Relaxed surfaces of LaNi2Cu2Al (Cmmm)

Miller indices refer to the conventional cell with roughly a = 5.2 Å, b = 8.7 Å, c = 4.1 Å. A slab's termination, or an adsorbate's site, needn't be the most stable one. Unless it was free, the lattice is the bulk crystal's, which may come from another functional.

A (110) slab (3 Al, 6 Cu, 3 La and 6 Ni atoms), relaxed in r2SCAN with the first 6 atoms held:
18
Lattice="4.0154 0 0 0 5.1079 0 0 0 27.6852" pbc="T T F"
Ni 0 2.527 12.345
Cu 2.008 1.185 13.078
Al 2.008 3.739 13.078
Ni 0 4.951 13.811
La 0 2.37 15.34
Cu 2.008 4.924 15.34
Ni 0 0.05 8.285
Al 2.008 1.389 8.429
Cu 2.008 3.887 8.641
Ni 0 2.546 9.159
La 0 0.009 10.821
Cu 2.008 2.547 10.798
Ni 0 4.891 16.921
Al 2.008 0.985 17.589
Cu 2.008 3.593 17.595
Ni 0 2.255 18.267
Cu 2.008 2.26 19.689
La 0 4.789 19.837

A (100) slab (5 Al, 10 Cu, 5 La and 10 Ni atoms), relaxed in r2SCAN:
30
Lattice="4.0154 0 0 0 8.7402 0 0 0 28.8616" pbc="T T F"
Cu 2.008 2.174 8.063
Al 2.008 4.447 9.063
La 0 8.694 9.141
Ni 0 3.029 9.231
Ni 0 5.675 9.563
Cu 2.008 2.159 10.472
Cu 2.008 6.596 10.507
Ni 0 1.388 11.705
Ni 0 7.353 11.723
Al 2.008 0.008 11.772
La 0 4.356 11.821
Cu 2.008 2.178 13.102
Cu 2.008 6.575 13.119
Ni 0 2.959 14.431
Al 2.008 4.372 14.431
Ni 0 5.781 14.431
La 0 8.737 14.431
Cu 2.008 6.575 15.742
Cu 2.008 2.178 15.759
La 0 4.356 17.041
Al 2.008 0.008 17.089
Ni 0 7.353 17.138
Ni 0 1.388 17.157
Cu 2.008 2.159 18.39
Cu 2.008 6.596 18.355
Ni 0 5.675 19.299
Ni 0 3.029 19.63
La 0 8.694 19.721
Al 2.008 4.447 19.798
Cu 2.008 2.174 20.798

A (201) slab (10 Al, 20 Cu, 10 La and 20 Ni atoms), relaxed in r2SCAN:
60
Lattice="6.4972 0 0 -1.2367 12.9354 0 0 0 26.6822" pbc="T T F"
Al -1.095 12.791 8.047
La 1.403 10.532 8.744
La 1.945 4.173 8.791
Cu 2.201 0.794 9.055
Cu 5.235 4.133 9.073
Cu 1.685 7.319 9.083
Cu 4.704 10.638 9.067
Ni -0.006 1.943 9.163
Ni 3.944 6.175 9.218
Ni -0.477 8.418 9.231
Ni 3.327 12.726 9.179
Al 4.199 2.049 9.97
Al 3.669 8.525 9.954
Ni 2.003 2.263 11.027
Ni 3.807 4.234 11.045
Ni 3.21 10.711 11.036
La -0.572 6.437 11.096
Ni 1.43 8.739 11.055
Cu -0.304 3.234 11.184
Cu 2.642 6.459 11.207
Cu -0.903 9.707 11.213
La -1.209 12.902 11.186
Cu 2 12.918 11.196
Al 1.698 4.358 12.203
Al 1.102 10.817 12.239
Cu 0.767 2.256 13.341
La 4.016 2.256 13.341
Ni 6.004 4.465 13.323
Cu 3.703 5.491 13.336
Ni 1.377 6.521 13.325
Cu 0.149 8.723 13.341
La 3.397 8.723 13.341
Cu 3.091 11.955 13.346
Ni 2.027 0.046 13.359
Ni 5.418 10.926 13.357
Al 5.693 6.63 14.443
Al 6.333 0.154 14.479
Cu 1.838 1.277 15.498
La 1.506 4.545 15.497
Cu 4.794 4.528 15.486
Cu 1.2 7.74 15.469
Cu 4.153 10.987 15.475
Ni 4.225 0.277 15.637
Ni 3.584 6.736 15.646
Ni 5.365 8.707 15.627
La 0.869 11.009 15.587
Ni 6.029 2.248 15.656
Al 3.832 2.462 16.712
Al 3.125 8.922 16.728
Ni 1.54 2.569 17.519
Ni 3.468 4.72 17.503
Ni 0.774 9.028 17.451
Ni 2.851 11.271 17.464
Cu 2.797 0.379 17.609
Cu 5.83 3.717 17.627
Cu 2.09 6.808 17.615
Cu 5.11 10.128 17.599
La 6.086 0.339 17.891
La 5.392 6.914 17.938
Al 1.392 4.656 18.635

A (010) slab (4 Al, 8 Cu, 4 La and 8 Ni atoms), relaxed in r2SCAN with the first 12 atoms held:
24
Lattice="4.0154 0 0 0 5.2886 0 0 0 31.7041" pbc="T T F"
Ni 0 2.644 12.19
Cu 2.008 1.322 12.959
Cu 2.008 3.966 12.959
Ni 0 0 13.727
Al 2.008 0 15.144
La 0 2.644 15.144
Ni 0 0 16.56
Cu 2.008 1.322 17.329
Cu 2.008 3.966 17.329
Ni 0 2.644 18.098
La 0 0 19.514
Al 2.008 2.644 19.514
Ni 0 0 8.298
Cu 2.008 1.308 8.653
Cu 2.008 3.981 8.653
Ni 0 2.644 9.276
La 0 0 10.774
Al 2.008 2.644 10.766
Ni 0 2.644 20.958
Cu 2.008 1.356 21.69
Cu 2.008 3.933 21.69
Ni 0 0 22.376
Al 2.008 0 23.755
La 0 2.644 23.849

A (110) slab (12 Al, 24 Cu, 12 La and 24 Ni atoms), relaxed in r2SCAN:
72
Lattice="6.4972 0 0 3.0681 12.6269 0 0 0 29.2143" pbc="T T F"
La 2.021 1.765 7.94
La 7.772 11.197 7.916
Cu 5.175 1.579 8.079
Cu 4.545 11.213 8.059
Ni 0.106 0.098 9.469
Ni 5.709 9.607 9.524
Ni 4.014 3.158 9.623
Ni 1.552 6.313 9.758
Al 3.851 5.575 9.917
Al 7.892 8.685 10.017
Al 6.292 2.481 10.119
Cu 1.794 3.984 10.123
Cu 5.821 7.198 10.107
Cu 3.388 10.258 10.069
Cu 4.286 0.797 10.178
Al 5.406 11.921 10.163
Ni 2.011 1.617 10.75
Ni 6.017 4.801 10.653
Ni 3.553 7.869 10.659
Ni 7.613 11.025 10.72
La 1.544 6.312 12.337
Cu 4.781 6.306 12.299
La 5.569 9.443 12.335
Cu 2.329 9.451 12.317
La 6.485 -0.001 12.374
La 3.986 3.188 12.379
Cu 7.222 3.169 12.364
Cu 6.308 12.622 12.382
Ni 1.973 1.571 13.911
Ni 5.99 4.727 13.919
Ni 3.543 7.867 13.892
Ni 7.541 11.021 13.881
Al 4.171 0.739 14.622
Cu 6.17 2.318 14.625
Al 1.685 3.893 14.619
Cu 3.706 5.467 14.607
Al 5.727 7.042 14.596
Cu 7.74 8.617 14.589
Al 3.242 10.196 14.592
Cu 5.241 11.781 14.607
Ni 3.87 3.068 15.322
Ni 7.92 6.208 15.295
Ni 5.44 9.364 15.303
Ni 9.437 12.541 15.333
La 3.427 7.747 16.836
Cu 4.173 10.94 16.832
La 7.425 10.936 16.84
La 1.844 1.492 16.879
Cu 5.084 1.484 16.897
Cu 2.632 4.629 16.916
La 5.869 4.623 16.877
Cu 6.688 7.766 16.851
Ni 5.402 9.318 18.464
Ni 9.365 12.537 18.494
Ni 3.86 3.066 18.556
Ni 7.893 6.134 18.561
Cu 3.127 10.138 19.037
Cu 4.025 0.677 19.145
Cu 1.592 3.737 19.107
Cu 5.619 6.951 19.091
Al 7.618 8.454 19.096
Al 5.075 11.641 19.052
Al 6.018 2.25 19.198
Al 3.562 5.36 19.298
Ni 5.861 4.622 19.456
Ni 3.399 7.776 19.591
Ni 1.703 1.327 19.69
Ni 7.306 10.837 19.745
Cu 8.735 9.355 21.135
Cu 5.936 12.349 21.155
La 5.392 9.169 21.274
La 9.206 12.365 21.299

A (110) slab (2 Al, 4 Cu, 2 La and 4 Ni atoms), relaxed in RPBE with the first 6 atoms held:
12
Lattice="4.1008 0 0 0 5.2022 0 0 0 23.2801" pbc="T T F"
Cu 2.05 0.134 6.689
La 0 2.751 6.652
Ni 0 0.158 8.174
Al 2.05 1.39 8.872
Cu 2.05 3.991 8.872
Ni 0 2.607 9.607
Cu 2.05 2.609 11.202
La 0 5.196 11.196
Ni 0 2.61 12.887
Cu 2.05 1.235 13.417
Al 2.05 3.798 13.582
Ni 0 5.126 13.81

A (110) slab (2 Al, 4 Cu, 2 La and 4 Ni atoms), relaxed in RPBE with the first 6 atoms held:
12
Lattice="4.1008 0 0 0 5.2022 0 0 0 23.2801" pbc="T T F"
Ni 0 5.124 6.995
Al 2.05 3.796 7.222
Cu 2.05 1.235 7.388
Ni 0 2.611 7.921
La 0 0 9.607
Cu 2.05 2.601 9.607
Ni 0 2.616 11.286
Al 2.05 1.402 11.912
Cu 2.05 3.964 11.922
Ni 0 0.137 12.599
Cu 2.05 0.127 14.089
La 0 2.739 14.158

A (110) slab with H added as an adsorbate (4 Al, 8 Cu, 1 H, 4 La and 8 Ni atoms), relaxed in RPBE with the first 12 atoms held:
25
Lattice="4.1008 5.2022 0 -4.1008 5.2022 0 0 0 23.2801" pbc="T T F"
Ni 0 5.124 6.995
Ni 0 10.326 6.995
Al -2.05 3.796 7.222
Al 2.05 3.796 7.222
Cu -2.05 6.437 7.388
Cu 2.05 6.437 7.388
Ni 0 2.611 7.921
Ni 0 7.813 7.921
La 0 0 9.607
Cu -2.05 2.601 9.607
Cu 2.05 2.601 9.607
La 0 5.202 9.607
Ni -0.011 2.598 11.284
Ni 0.011 7.805 11.28
Cu -2.049 3.952 11.898
Cu 2.049 3.966 11.868
Al -2.049 6.6 11.898
Al 2.049 6.581 11.994
Ni 0.006 0.142 12.584
Ni -0.006 5.348 12.595
Cu 2.055 5.248 14.135
Cu -2.053 5.299 14.06
La 0.065 2.817 14.165
La -0.067 8.016 14.165
H 2.05 3.971 15.234

A (110) slab with H added as an adsorbate (4 Al, 8 Cu, 1 H, 4 La and 8 Ni atoms), relaxed in RPBE with the first 12 atoms held:
25
Lattice="4.1008 5.2022 0 -4.1008 5.2022 0 0 0 23.2801" pbc="T T F"
Ni 0 5.124 6.995
Ni 0 10.326 6.995
Al -2.05 3.796 7.222
Al 2.05 3.796 7.222
Cu -2.05 6.437 7.388
Cu 2.05 6.437 7.388
Ni 0 2.611 7.921
Ni 0 7.813 7.921
La 0 0 9.607
Cu -2.05 2.601 9.607
Cu 2.05 2.601 9.607
La 0 5.202 9.607
Ni -0.009 2.628 11.281
Ni 0.008 7.829 11.279
Cu 2.051 3.966 11.93
Al -2.05 6.595 11.871
Al 2.05 6.622 11.901
Cu -2.052 3.985 12.051
Ni -0.001 0.154 12.596
Ni 0.001 5.353 12.607
Cu 2.056 5.385 14.072
La 0.061 2.688 14.181
Cu -2.057 5.467 14.156
La -0.063 7.887 14.182
H -2.054 6.73 15.277

A (110) slab with S added as an adsorbate (4 Al, 8 Cu, 4 La, 8 Ni and 1 S atoms), relaxed in RPBE with the first 12 atoms held:
25
Lattice="4.1008 5.2022 0 -4.1008 5.2022 0 0 0 23.2801" pbc="T T F"
Ni 0 5.124 6.995
Ni 0 10.326 6.995
Al -2.05 3.796 7.222
Al 2.05 3.796 7.222
Cu -2.05 6.437 7.388
Cu 2.05 6.437 7.388
Ni 0 2.611 7.921
Ni 0 7.813 7.921
La 0 0 9.607
Cu -2.05 2.601 9.607
Cu 2.05 2.601 9.607
La 0 5.202 9.607
Ni 0.004 2.612 11.286
Ni -0.004 7.814 11.286
Cu -2.05 3.97 11.896
Cu 2.05 3.955 11.883
Al 2.05 6.617 11.915
Al -2.05 6.594 11.987
Ni -0.008 0.143 12.552
Ni 0.008 5.345 12.552
Cu 2.05 5.257 14.016
Cu -2.051 5.292 14.13
La -0.056 2.767 14.285
La 0.056 7.969 14.284
S -2.051 3.84 15.895

A (110) slab with S added as an adsorbate (4 Al, 8 Cu, 4 La, 8 Ni and 1 S atoms), relaxed in RPBE with the first 12 atoms held:
25
Lattice="4.1008 5.2022 0 -4.1008 5.2022 0 0 0 23.2801" pbc="T T F"
Ni 0 5.124 6.995
Ni 0 10.326 6.995
Al -2.05 3.796 7.222
Al 2.05 3.796 7.222
Cu -2.05 6.437 7.388
Cu 2.05 6.437 7.388
Ni 0 2.611 7.921
Ni 0 7.813 7.921
La 0 0 9.607
Cu -2.05 2.601 9.607
Cu 2.05 2.601 9.607
La 0 5.202 9.607
Ni 0 2.685 11.319
Ni 0 7.75 11.283
Cu -2.1 3.965 11.943
Cu 2.1 3.965 11.943
Al -2.088 6.604 11.939
Al 2.088 6.604 11.939
Ni 0 5.308 12.394
Ni 0 0.155 12.738
Cu -1.951 5.359 14.116
Cu 1.951 5.359 14.116
La 0 2.709 14.211
La 0 7.999 14.179
S 0 5.342 15.411

A (110) slab with S added as an adsorbate (4 Al, 8 Cu, 4 La, 8 Ni and 1 S atoms), relaxed in RPBE with the first 12 atoms held:
25
Lattice="4.1008 5.2022 0 -4.1008 5.2022 0 0 0 23.2801" pbc="T T F"
Ni 0 5.124 6.995
Ni 0 10.326 6.995
Al -2.05 3.796 7.222
Al 2.05 3.796 7.222
Cu -2.05 6.437 7.388
Cu 2.05 6.437 7.388
Ni 0 2.611 7.921
Ni 0 7.813 7.921
La 0 0 9.607
Cu -2.05 2.601 9.607
Cu 2.05 2.601 9.607
La 0 5.202 9.607
Ni 0 2.612 11.282
Ni 0 7.815 11.282
Cu 2.05 3.946 11.933
Al -2.05 6.586 11.88
Al 2.05 6.618 11.897
Cu -2.05 3.965 12.012
Ni -0.002 0.138 12.552
Ni 0.002 5.34 12.552
Cu 2.05 5.391 14.023
Cu -2.05 5.393 14.114
La 0.037 2.695 14.278
La -0.037 7.897 14.277
S -2.05 6.827 15.882
